Relaxed structures from a DFT study of interstitial Si at the Si core of the Frank partial of vacancy type in SiC (P63mc)

They can include metastable forms and reference structures, such as a clean host or a free molecule. Learned potentials proposed many of the starting structures, and made any amorphous part.

The defect in the dipole's cell (C360Si361, charge -2), relaxed in r2SCAN:
721
Lattice="15.9459 -19.0004 0.0069 16.0182 19.0004 0.1043 0 0 12.3107" pbc="T T T"
Si 21.264 -10.885 0.045
C 15.936 -9.066 0.035
Si 14.18 -8.356 0.028
Si 19.473 -8.437 0.047
C 14.195 -6.48 0.048
C 21.252 -8.999 0.051
Si 24.797 -8.037 0.066
C 19.477 -6.553 0.063
Si 15.982 -5.927 0.061
Si 21.234 -5.872 0.067
C 16.026 -4.058 0.088
C 21.242 -4.017 0.083
C 10.707 -3.703 0.062
Si 17.792 -3.438 0.087
Si 22.993 -3.355 0.08
Si 12.547 -3.333 0.091
C 26.501 -3.333 0.086
Si 28.224 -2.427 0.104
C 17.86 -1.566 0.108
C 23.063 -1.504 0.139
Si 16.126 -0.936 0.126
Si 21.323 -0.929 0.128
C 16.118 0.928 0.139
Si 19.562 1.545 0.14
C 8.984 2.863 0.116
C 24.683 3.189 0.118
C 14.289 3.407 0.141
C 19.493 3.417 0.115
Si 26.529 3.479 0.118
Si 10.728 3.744 0.144
Si 21.259 3.967 0.106
Si 16.03 4.052 0.123
C 26.596 5.36 0.114
C 10.685 5.601 0.11
Si 7.115 5.745 0.067
C 21.277 5.84 0.092
C 16.007 5.924 0.105
Si 12.454 6.371 0.109
Si 17.771 6.563 0.097
C 7.126 7.65 0.066
C 12.465 8.246 0.093
C 17.768 8.455 0.085
Si 10.658 8.681 0.086
Si 15.992 9.068 0.087
C 10.662 10.557 0.071
C 12.685 -1.509 0.165
Si 10.976 -0.869 0.22
C 28.287 -0.462 0.195
C 21.317 0.915 0.16
Si 14.385 1.549 0.174
C 11.036 0.919 0.277
Si 9.217 1.023 0.39
Si 6.354 0.229 1.229
C 7.999 -3.316 1.41
Si 4.461 -2.309 1.43
C 4.499 -0.36 1.359
C 16.787 -16.758 1.491
C 18.619 -14.202 1.53
C 13.233 -14.027 1.519
Si 15.03 -13.486 1.527
C 15.043 -11.563 1.55
C 9.723 -11.061 1.54
Si 13.288 -10.809 1.549
C 7.943 -8.375 1.511
Si 11.515 -8.136 1.547
C 6.167 -5.673 1.483
Si 7.97 -5.221 1.468
C 2.639 -2.909 1.464
Si 0.81 0.311 1.465
C 6.348 2.284 1.483
Si 2.663 2.874 1.483
Si 20.405 -13.52 1.553
C 20.401 -11.59 1.577
Si 18.608 -10.997 1.566
C 18.597 -9.099 1.582
C 13.267 -8.917 1.562
C 23.924 -8.753 1.605
Si 16.83 -8.454 1.578
Si 22.118 -8.309 1.597
C 16.841 -6.566 1.598
C 22.116 -6.446 1.607
C 11.519 -6.255 1.559
Si 18.609 -5.938 1.604
Si 13.339 -5.826 1.589
Si 23.87 -5.721 1.614
C 18.637 -4.068 1.624
C 13.394 -3.978 1.626
C 23.843 -3.914 1.625
Si 15.179 -3.416 1.631
Si 20.391 -3.41 1.623
Si 9.816 -3.008 1.605
Si 25.487 -2.977 1.61
C 29.157 -3.018 1.639
Si 24.195 -1.106 1.6
C 30.952 -0.323 1.607
C 25.293 0.42 1.579
Si 27.235 0.475 1.565
C 27.365 2.536 1.591
Si 29.183 3.023 1.602
Si 8.034 3.306 1.63
Si 23.861 3.824 1.647
C 8.027 5.215 1.617
C 23.922 5.676 1.636
C 13.368 5.836 1.65
C 18.637 5.927 1.637
Si 25.741 6.049 1.646
Si 9.774 6.095 1.642
Si 15.123 6.53 1.642
Si 20.414 6.5 1.629
C 9.796 7.976 1.627
Si 7.981 8.373 1.607
C 15.121 8.414 1.628
C 20.416 8.387 1.62
Si 23.987 8.736 1.627
Si 13.327 8.934 1.629
Si 18.655 9.069 1.621
C 13.319 10.828 1.617
C 18.644 10.968 1.61
Si 11.509 11.298 1.608
Si 22.201 11.417 1.608
Si 16.861 11.621 1.611
C 11.498 13.209 1.601
C 16.85 13.54 1.6
Si 13.236 14.05 1.618
Si 18.643 14.166 1.589
Si 14.994 16.729 1.597
C 15.267 -1.553 1.665
C 20.451 -1.551 1.653
Si 13.544 -0.914 1.699
Si 18.709 -0.939 1.654
C 13.558 0.926 1.724
C 18.675 0.926 1.659
Si 16.947 1.56 1.673
C 11.673 3.319 1.693
C 16.887 3.436 1.662
C 22.08 3.36 1.663
Si 13.405 3.987 1.677
Si 18.638 4.05 1.651
C 9.947 -1.177 1.79
Si 11.822 1.506 1.788
Si 22.168 1.503 1.782
C 8.762 -0.069 2.04
C 7.284 -0.561 2.611
Si 7.182 -2.51 2.905
Si 3.573 0.301 2.936
C 14.041 -16.696 3.037
Si 15.869 -16.104 3.036
Si 8.847 -7.842 3.049
C 8.834 -5.943 3.025
Si 5.315 -4.949 3.016
C 5.352 -3.005 2.978
C 1.742 -0.332 2.986
C 3.588 2.234 3.012
Si 5.402 2.906 3.032
C 15.912 -14.174 3.062
Si 17.71 -13.559 3.072
Si 12.375 -13.295 3.064
C 17.716 -11.638 3.098
C 12.381 -11.374 3.08
Si 15.941 -10.969 3.094
Si 21.264 -10.887 3.124
Si 10.634 -10.554 3.078
C 15.935 -9.072 3.111
C 21.251 -9.002 3.131
C 10.603 -8.662 3.081
Si 14.179 -8.36 3.106
Si 19.473 -8.436 3.125
Si 24.8 -8.046 3.149
C 19.478 -6.55 3.141
C 14.194 -6.482 3.126
Si 15.98 -5.927 3.139
Si 21.237 -5.868 3.146
Si 10.661 -5.565 3.097
Si 26.524 -5.265 3.149
C 10.707 -3.702 3.14
Si 28.173 -2.359 3.141
C 28.08 -0.281 3.14
Si 29.971 0.341 3.129
Si 24.424 1.259 3.074
C 5.382 4.869 3.084
Si 7.116 5.744 3.144
C 7.126 7.649 3.144
C 10.665 10.554 3.149
C 21.304 10.847 3.148
Si 19.539 11.581 3.146
C 19.535 13.5 3.13
Si 15.937 14.17 3.14
C 15.926 16.098 3.132
Si 17.74 16.741 3.109
C 24.804 -6.182 3.152
C 16.023 -4.058 3.166
C 21.245 -4.006 3.159
Si 17.788 -3.439 3.165
Si 12.547 -3.332 3.169
Si 22.988 -3.319 3.153
C 26.49 -3.339 3.152
C 17.85 -1.568 3.188
C 12.685 -1.508 3.242
C 23.135 -1.424 3.157
Si 16.118 -0.934 3.205
Si 21.334 -0.913 3.185
C 16.103 0.929 3.215
C 21.194 0.91 3.231
Si 19.494 1.547 3.212
C 8.984 2.863 3.194
C 24.692 3.095 3.156
Si 26.534 3.315 3.154
C 14.283 3.408 3.218
C 19.472 3.421 3.193
Si 10.729 3.743 3.222
Si 21.233 3.987 3.192
Si 16.024 4.053 3.2
C 26.595 5.257 3.164
C 10.685 5.6 3.188
C 16.005 5.925 3.182
C 21.265 5.854 3.173
Si 23.065 6.336 3.171
Si 12.455 6.369 3.187
Si 17.767 6.565 3.174
C 12.467 8.243 3.171
C 23.069 8.214 3.165
C 17.767 8.456 3.162
Si 10.659 8.677 3.164
Si 21.317 8.955 3.159
Si 15.992 9.067 3.164
C 15.979 10.964 3.152
Si 14.179 11.532 3.156
C 14.164 13.457 3.152
Si 10.976 -0.868 3.298
Si 14.376 1.549 3.251
C 11.038 0.919 3.354
Si 9.219 1.023 3.468
Si 6.357 0.229 4.306
C 4.505 -0.36 4.436
Si 7.971 -5.221 4.546
C 8 -3.316 4.488
C 2.643 -2.911 4.539
Si 4.464 -2.309 4.507
Si 0.796 0.314 4.532
C 16.783 -16.758 4.569
C 18.617 -14.203 4.607
C 13.229 -14.036 4.6
Si 15.026 -13.491 4.606
Si 20.404 -13.521 4.63
C 15.04 -11.568 4.628
C 9.725 -11.09 4.609
Si 18.606 -10.998 4.643
Si 13.283 -10.819 4.624
C 13.266 -8.923 4.637
C 7.946 -8.378 4.588
Si 11.516 -8.135 4.622
C 11.52 -6.254 4.636
C 6.168 -5.674 4.561
C 6.349 2.284 4.561
Si 2.661 2.873 4.56
C 20.4 -11.592 4.654
C 18.597 -9.099 4.658
C 23.924 -8.756 4.684
Si 16.829 -8.456 4.654
Si 22.119 -8.309 4.674
C 16.841 -6.568 4.674
C 22.117 -6.444 4.684
Si 18.608 -5.938 4.682
Si 13.339 -5.825 4.665
Si 23.868 -5.713 4.687
C 18.637 -4.068 4.7
C 13.394 -3.977 4.704
C 23.839 -3.897 4.691
Si 15.178 -3.415 4.709
Si 20.389 -3.409 4.699
Si 9.817 -3.008 4.682
Si 25.487 -2.962 4.69
C 29.124 -2.956 4.681
C 15.263 -1.552 4.744
C 20.464 -1.555 4.713
Si 24.202 -1.082 4.691
Si 18.711 -0.938 4.724
C 30.907 -0.318 4.663
C 25.235 0.475 4.671
Si 27.17 0.514 4.677
C 18.637 0.923 4.738
C 27.363 2.518 4.69
Si 29.18 3.017 4.688
Si 8.035 3.306 4.708
C 16.876 3.437 4.741
C 22.072 3.36 4.719
Si 23.866 3.777 4.701
Si 18.625 4.053 4.728
C 8.027 5.215 4.695
C 23.924 5.643 4.7
C 13.368 5.835 4.729
C 18.631 5.93 4.715
Si 25.745 6.001 4.705
Si 9.775 6.094 4.72
Si 15.123 6.529 4.721
Si 20.406 6.507 4.708
C 9.796 7.975 4.705
Si 7.981 8.37 4.685
C 15.122 8.413 4.707
C 20.411 8.392 4.699
Si 23.989 8.73 4.7
Si 13.327 8.93 4.707
Si 18.653 9.071 4.699
C 13.319 10.822 4.692
C 18.644 10.968 4.688
Si 11.511 11.294 4.688
Si 22.202 11.415 4.686
Si 16.862 11.62 4.688
C 11.5 13.206 4.682
C 16.855 13.538 4.675
Si 13.228 14.068 4.68
Si 18.645 14.165 4.666
Si 14.982 16.739 4.663
Si 13.541 -0.913 4.778
C 13.557 0.927 4.806
Si 22.132 1.489 4.756
Si 16.924 1.559 4.754
C 11.672 3.32 4.772
Si 13.404 3.986 4.756
C 9.948 -1.177 4.868
Si 11.821 1.506 4.868
C 8.763 -0.069 5.118
C 7.285 -0.561 5.689
Si 7.182 -2.51 5.982
Si 3.573 0.301 6.007
C 14.04 -16.696 6.121
Si 15.869 -16.105 6.116
C 15.912 -14.174 6.14
Si 17.709 -13.559 6.149
Si 12.374 -13.296 6.144
Si 10.634 -10.554 6.145
Si 8.847 -7.842 6.125
C 8.834 -5.943 6.102
Si 5.315 -4.949 6.093
C 5.352 -3.005 6.055
C 1.741 -0.332 6.05
C 3.588 2.234 6.088
Si 5.402 2.906 6.109
C 17.716 -11.638 6.175
C 12.381 -11.374 6.16
Si 15.941 -10.969 6.17
Si 21.264 -10.887 6.201
C 15.935 -9.072 6.187
C 21.251 -9.002 6.207
C 10.603 -8.662 6.152
Si 14.179 -8.359 6.179
Si 19.473 -8.436 6.202
Si 24.8 -8.046 6.224
C 19.478 -6.55 6.218
C 14.194 -6.482 6.201
C 24.803 -6.182 6.222
Si 15.98 -5.927 6.215
Si 21.236 -5.868 6.224
Si 10.661 -5.565 6.174
Si 26.523 -5.264 6.229
C 16.023 -4.058 6.243
C 21.245 -4.006 6.234
C 10.708 -3.702 6.218
Si 17.788 -3.439 6.243
Si 12.547 -3.332 6.247
Si 22.987 -3.317 6.23
C 26.489 -3.338 6.225
Si 28.172 -2.36 6.222
C 23.132 -1.423 6.231
Si 21.33 -0.912 6.244
C 28.075 -0.281 6.212
Si 29.968 0.341 6.209
C 21.173 0.909 6.247
C 24.689 3.095 6.238
Si 26.529 3.312 6.235
Si 21.231 3.989 6.247
C 5.382 4.869 6.161
C 26.594 5.255 6.241
Si 7.116 5.744 6.222
C 21.264 5.855 6.244
Si 23.065 6.335 6.232
C 7.126 7.649 6.222
C 12.467 8.243 6.249
C 23.069 8.214 6.234
C 17.767 8.456 6.242
Si 10.659 8.677 6.243
Si 21.317 8.955 6.235
Si 15.992 9.067 6.243
C 10.664 10.554 6.228
C 21.304 10.847 6.226
C 15.979 10.964 6.229
Si 14.18 11.532 6.224
Si 19.539 11.581 6.224
C 14.164 13.456 6.208
C 19.535 13.5 6.208
Si 15.937 14.169 6.209
C 15.925 16.097 6.192
Si 17.739 16.741 6.178
C 17.849 -1.568 6.261
C 12.685 -1.507 6.322
Si 16.118 -0.934 6.282
C 16.102 0.929 6.305
Si 24.388 1.259 6.253
Si 14.375 1.549 6.335
Si 19.483 1.548 6.266
C 8.985 2.863 6.272
C 14.283 3.408 6.299
C 19.469 3.422 6.263
Si 10.729 3.743 6.301
Si 16.023 4.053 6.282
C 10.685 5.6 6.266
C 16.005 5.925 6.263
Si 12.455 6.369 6.266
Si 17.767 6.565 6.255
Si 10.976 -0.868 6.377
C 11.038 0.919 6.435
Si 9.219 1.023 6.547
Si 6.355 0.229 7.383
C 4.499 -0.36 7.512
C 16.787 -16.758 7.646
C 6.167 -5.673 7.639
Si 7.97 -5.221 7.623
C 7.999 -3.316 7.566
C 2.639 -2.91 7.614
Si 4.461 -2.309 7.584
Si 0.809 0.311 7.598
C 6.348 2.284 7.638
Si 2.662 2.874 7.638
C 18.619 -14.202 7.683
C 13.232 -14.027 7.681
Si 15.03 -13.487 7.684
Si 20.405 -13.52 7.707
C 15.043 -11.564 7.706
C 20.401 -11.591 7.732
C 9.722 -11.061 7.677
Si 18.608 -10.997 7.72
Si 13.288 -10.809 7.698
C 18.597 -9.099 7.735
C 13.267 -8.917 7.711
Si 16.83 -8.454 7.73
C 7.943 -8.375 7.664
Si 11.515 -8.136 7.698
C 11.519 -6.255 7.713
Si 13.339 -5.826 7.742
C 29.157 -3.02 7.72
C 30.95 -0.324 7.718
Si 22.161 1.499 7.691
Si 13.236 14.049 7.74
Si 18.643 14.166 7.742
Si 14.993 16.727 7.729
C 23.924 -8.753 7.762
Si 22.118 -8.309 7.751
C 16.841 -6.566 7.751
C 22.116 -6.446 7.76
Si 18.609 -5.939 7.759
Si 23.87 -5.719 7.76
C 18.637 -4.069 7.777
C 13.394 -3.978 7.782
C 23.842 -3.912 7.756
Si 15.179 -3.416 7.787
Si 20.39 -3.411 7.775
Si 9.816 -3.008 7.76
Si 25.484 -2.971 7.768
C 15.267 -1.553 7.824
C 20.448 -1.553 7.773
Si 24.188 -1.097 7.783
Si 18.707 -0.939 7.795
C 25.28 0.429 7.77
Si 27.226 0.475 7.792
C 18.664 0.925 7.819
Si 16.941 1.56 7.838
C 27.363 2.536 7.789
Si 29.181 3.022 7.775
Si 8.034 3.306 7.786
C 16.885 3.437 7.821
C 22.075 3.363 7.773
Si 23.855 3.821 7.753
Si 13.405 3.987 7.836
Si 18.636 4.051 7.806
C 8.027 5.215 7.773
C 23.921 5.674 7.765
C 13.368 5.836 7.808
C 18.636 5.928 7.795
Si 25.739 6.049 7.762
Si 9.774 6.095 7.798
Si 15.123 6.53 7.801
Si 20.414 6.501 7.787
C 9.796 7.976 7.783
Si 7.981 8.373 7.763
C 15.122 8.414 7.785
C 20.416 8.387 7.778
Si 23.986 8.735 7.773
Si 13.327 8.934 7.784
Si 18.655 9.069 7.778
C 13.319 10.827 7.768
C 18.644 10.968 7.765
Si 11.509 11.298 7.767
Si 22.201 11.417 7.763
Si 16.861 11.621 7.765
C 11.498 13.208 7.762
C 16.85 13.54 7.751
C 9.947 -1.177 7.946
Si 13.544 -0.914 7.858
C 13.559 0.927 7.889
Si 11.822 1.506 7.948
C 11.673 3.319 7.851
C 8.762 -0.069 8.195
C 7.283 -0.561 8.767
C 5.349 -3.005 9.133
Si 7.181 -2.51 9.06
C 1.737 -0.332 9.131
Si 3.57 0.301 9.087
C 14.041 -16.701 9.202
Si 15.871 -16.105 9.195
C 15.917 -14.17 9.218
Si 17.713 -13.558 9.226
Si 12.391 -13.257 9.219
C 12.392 -11.347 9.238
Si 15.947 -10.96 9.246
Si 10.634 -10.549 9.223
C 10.602 -8.659 9.232
Si 8.846 -7.841 9.203
C 8.833 -5.942 9.18
Si 5.313 -4.948 9.171
C 28.286 -0.465 9.156
C 3.589 2.235 9.166
Si 5.402 2.906 9.187
C 5.382 4.869 9.239
C 17.719 -11.637 9.252
Si 21.264 -10.885 9.28
C 15.936 -9.066 9.263
C 21.252 -8.999 9.287
Si 14.179 -8.356 9.257
Si 19.473 -8.437 9.28
Si 24.797 -8.037 9.306
C 19.476 -6.553 9.297
C 14.195 -6.479 9.279
C 24.799 -6.174 9.304
Si 15.982 -5.926 9.293
Si 21.234 -5.872 9.302
Si 10.661 -5.566 9.251
Si 26.51 -5.25 9.31
C 16.026 -4.058 9.321
C 21.241 -4.017 9.31
C 10.707 -3.703 9.295
Si 17.792 -3.438 9.321
Si 22.992 -3.352 9.304
Si 12.547 -3.333 9.325
C 26.499 -3.335 9.288
Si 28.223 -2.429 9.256
C 17.86 -1.566 9.343
C 23.06 -1.501 9.253
Si 21.317 -0.927 9.298
Si 30.019 0.307 9.264
C 21.294 0.915 9.301
Si 24.824 1.352 9.343
Si 19.551 1.546 9.332
C 8.984 2.863 9.35
C 24.682 3.195 9.279
C 19.49 3.418 9.341
Si 26.527 3.481 9.267
Si 21.256 3.968 9.328
C 26.596 5.363 9.29
C 10.685 5.601 9.344
Si 7.115 5.745 9.299
C 21.276 5.841 9.326
C 16.007 5.925 9.341
Si 23.071 6.338 9.313
Si 12.454 6.371 9.343
Si 17.77 6.563 9.333
C 7.126 7.65 9.299
C 12.465 8.246 9.327
C 23.073 8.216 9.315
C 17.768 8.455 9.32
Si 10.658 8.681 9.32
Si 21.319 8.955 9.314
Si 15.992 9.068 9.321
C 10.662 10.557 9.306
C 21.304 10.847 9.304
C 15.979 10.966 9.307
Si 14.179 11.536 9.304
Si 19.539 11.581 9.302
C 14.161 13.461 9.29
C 19.532 13.501 9.285
Si 15.935 14.17 9.288
C 15.926 16.097 9.272
Si 17.737 16.742 9.257
C 12.685 -1.509 9.399
Si 16.126 -0.936 9.362
C 16.117 0.928 9.386
Si 14.385 1.549 9.415
C 14.288 3.407 9.377
Si 10.728 3.744 9.378
Si 16.029 4.052 9.36
Si 10.976 -0.869 9.454
C 11.036 0.919 9.512
Si 9.218 1.023 9.624
Si 6.353 0.229 10.461
C 7.998 -3.316 10.643
C 4.498 -0.359 10.591
C 16.79 -16.759 10.724
C 7.943 -8.374 10.743
C 6.166 -5.672 10.717
Si 7.97 -5.221 10.701
C 2.637 -2.909 10.694
Si 4.459 -2.309 10.662
Si 0.805 0.311 10.687
C 6.348 2.284 10.716
Si 2.663 2.874 10.715
C 18.619 -14.202 10.762
C 13.262 -13.979 10.755
Si 15.046 -13.461 10.761
Si 20.405 -13.52 10.785
C 20.401 -11.591 10.81
C 15.056 -11.546 10.783
C 9.724 -11.06 10.764
Si 18.608 -10.997 10.798
Si 13.295 -10.799 10.779
C 18.596 -9.099 10.814
C 13.269 -8.91 10.792
C 23.924 -8.754 10.839
Si 16.83 -8.453 10.81
Si 22.123 -8.299 10.829
Si 11.515 -8.135 10.778
C 16.841 -6.565 10.83
C 22.127 -6.431 10.839
C 11.519 -6.254 10.791
Si 18.61 -5.937 10.837
Si 13.339 -5.826 10.82
Si 23.886 -5.663 10.842
C 23.888 -3.839 10.846
Si 9.816 -3.009 10.838
C 29.17 -3.009 10.835
Si 25.626 -2.703 10.843
Si 23.901 -1.074 10.85
Si 27.398 -0.629 10.833
C 30.94 -0.331 10.818
C 23.828 0.748 10.848
Si 26.526 1.318 10.827
C 27.378 2.921 10.845
Si 29.215 3.08 10.843
Si 7.98 8.373 10.84
C 13.319 10.83 10.848
C 18.644 10.968 10.843
Si 11.508 11.302 10.843
Si 22.201 11.418 10.841
Si 16.86 11.621 10.843
C 11.498 13.211 10.837
C 16.849 13.541 10.831
Si 13.238 14.055 10.835
Si 18.641 14.167 10.821
Si 14.997 16.721 10.819
C 18.642 -4.066 10.856
C 13.395 -3.978 10.859
Si 15.18 -3.416 10.864
Si 20.399 -3.409 10.855
C 15.268 -1.554 10.9
C 20.475 -1.543 10.869
Si 13.544 -0.915 10.934
Si 18.726 -0.939 10.88
C 18.717 0.927 10.896
Si 22.128 1.453 10.876
Si 16.97 1.558 10.912
Si 8.034 3.306 10.863
C 11.674 3.32 10.927
C 22.099 3.321 10.871
C 16.895 3.434 10.897
Si 23.871 3.817 10.856
Si 13.406 3.987 10.912
Si 18.645 4.045 10.884
C 8.026 5.215 10.85
C 23.925 5.668 10.857
C 13.368 5.837 10.885
C 18.641 5.924 10.871
Si 9.774 6.096 10.875
Si 25.744 6.052 10.86
Si 15.123 6.531 10.877
Si 20.418 6.497 10.864
C 9.795 7.976 10.861
C 15.121 8.415 10.862
C 20.418 8.385 10.855
Si 23.988 8.737 10.855
Si 13.326 8.936 10.862
Si 18.656 9.069 10.855
C 9.946 -1.178 11.023
C 13.559 0.925 10.962
Si 11.822 1.506 11.024
C 8.761 -0.07 11.273
C 7.282 -0.561 11.844
Si 7.18 -2.51 12.137
Si 5.313 -4.948 12.249
C 5.349 -3.005 12.211
C 1.737 -0.332 12.215
Si 3.57 0.301 12.167
C 3.589 2.235 12.245
C 14.041 -16.7 12.266
Si 15.871 -16.104 12.267
C 15.918 -14.169 12.295
Si 17.713 -13.557 12.306
Si 12.392 -13.257 12.299
C 17.719 -11.636 12.332
C 12.392 -11.348 12.314
Si 15.947 -10.96 12.329
Si 10.635 -10.549 12.309
C 10.602 -8.659 12.312
Si 8.846 -7.841 12.282
C 8.833 -5.943 12.258
Si 10.661 -5.566 12.33
Si 24.849 1.351 12.322
Si 5.402 2.906 12.265
C 5.382 4.869 12.317
Si 17.737 16.742 12.341
C 24.8 -6.174 12.38
Si 26.511 -5.25 12.376
Si 30.02 0.309 12.383
Si 23.071 6.338 12.401
C 23.073 8.216 12.395
Si 21.319 8.955 12.392
C 21.304 10.847 12.381
C 15.979 10.966 12.385
Si 14.179 11.536 12.386
Si 19.539 11.581 12.379
C 14.161 13.461 12.381
C 19.532 13.501 12.363
Si 15.935 14.171 12.371
C 15.926 16.098 12.363
